Computed properties of Au3TaSe2S2 (Cmm2)

Au3TaSe2S2 was derived from Au3TaSe4 (P-43m; itself a constructed crystal) by replacing 50% of the Se by S in an ordered pattern.

How was it computed?
HSE06: hybrid DFT (VASP), gave the structure
r2SCAN: meta-GGA DFT (VASP), relaxed for itself
PET-OMat-S: machine-learned potential, relaxed for itself

Computing times, on virtual CPUs of a shared Intel Xeon server
Method | k-points | One run
HSE06 (VASP) | 2×2×2 | not given
r2SCAN (VASP) | 4×4×4 | not given
rSCAN (GPAW) | 4×4×4 | 4 min on 4 CPUs
PET-OMat-S | n/a | under 1 s on 1 CPU
One run is the wall time to compute the 8-atom cell from scratch, at fixed geometry with those k-points, plus any analysis of its bands, orbitals and charges, which differs between methods. Semilocal runs correct the energies, forces and stresses of HSE06 (VASP) for a coarse k-mesh, and a single run's time leaves them out.

The formation energy's elemental references include the S8 molecule. The HSE06 k-mesh is coarse, which can put its gap about 0.1 eV off.

What does the calculation predict?
Band gap (eV): HSE06 gives 1.28, r2SCAN gives 0.62
Formation energy (eV/atom): HSE06 gives −0.428, r2SCAN gives −0.388, PET-OMat-S gives −0.352
Volume per atom (Å³): HSE06 gives 27.44, r2SCAN gives 26.99, PET-OMat-S gives 28.52
Bulk modulus (GPa): HSE06 gives 33, r2SCAN gives 35, PET-OMat-S gives 31

In HSE06 the gap is indirect. All-electron LDA in the program FLEUR disagrees on the band gap, giving 0.16 eV. Local-orbital PBEsol in the program GPAW disagrees on the band gap, giving 0.23 eV.

What is known of its stability?
At 0 K, PBEsol in the program VASP finds no imaginary vibration at the zone centre, though PET-OMat-S finds a vibration that is very soft or unstable. Its HSE06 energy of mixing from Au3TaSe4 and Au3TaS4 in the P-43m structure is −4 meV/atom.

Where are the atoms?
{"space_group": "Cmm2 (No. 35)", "abc_angstrom": [8.364, 8.699, 6.034], "angles": [90, 90, 90], "sites": [["S", "4e", 0, 0.2827, 0.2739], ["Se", "4d", 0.2556, 0, 0.7342], ["Ta", "2b", 0, 0.5, 0.4994], ["Au", "2b", 0, 0.5, 0.9973], ["Au", "4c", 0.25, 0.25, 0.4936]]}